Crystal record: Ra2ZnSO6 (Fm-3m)

This crystal was built from Ra2ZnTeO6 (Fm-3m; itself a constructed crystal) by replacing Te by S.

Method
Our DFT code relaxed the cell in r2SCAN, with our DFT code's soft PAW datasets, plane waves to 540 eV, Gaussian smearing of 0.1 eV. A copy was also relaxed with PBEsol (VASP), the machine-learned potential PET-MAD-S 1.6 and the hybrid HISS (our DFT code).

Computing times, on virtual CPUs of a shared AMD EPYC server
Method | k-points | One run
r2SCAN (our DFT code) | 7×7×7 | 28 s on 1 CPU
PBEsol (VASP) | 7×7×7 | not given
revTPSS (VASP) | 7×7×7 | not given
M11-L (VASP) | 7×7×7 | not given
HISS (our DFT code) | 7×7×7 | 48 s on 8 CPUs
HSE06 (our DFT code) | 7×7×7 | 43 s on 8 CPUs
PET-MAD-S 1.6 | n/a | 1.6 s on 1 CPU
One run is the wall time to compute the 10-atom cell from scratch, at fixed geometry with those k-points, plus any analysis of its bands, orbitals and charges, which differs between methods.

The formation energy's elemental references include the S8 molecule. HISS is a doubly range-separated hybrid on PBE, with exact exchange only at middle range. The density of states is a broadened average over interpolated bands, and can be 20% or more from the value at the Fermi level itself.

Structure
{"space_group": "Fm-3m (No. 225)", "abc_angstrom": [7.997, 7.997, 7.997], "angles": [90, 90, 90], "sites": [["O", "24e", 0, 0, 0.2829], ["Zn", "4a", 0, 0, 0], ["S", "4b", 0, 0, 0.5], ["Ra", "8c", 0.25, 0.25, 0.25]]}

Properties
Property | r2SCAN | PBEsol | PET-MAD-S 1.6 | HISS
Formation energy (eV/atom) | −1.765 | −1.746 | n/a | n/a
Volume per atom (Å³) | 12.79 | 12.57 | 12.46 | 12.45
Density of states at E_F (states/eV per atom) | 0.34 | 0.45 | n/a | n/a
Highest phonon at Γ (cm⁻¹) | 611 | 599 | 587 | 718

It has no band gap in r2SCAN, and the states at the Fermi level are mainly O p.

Stability
At 0 K, r2SCAN finds it unstable, with imaginary vibration at the zone centre (down to 152i cm⁻¹).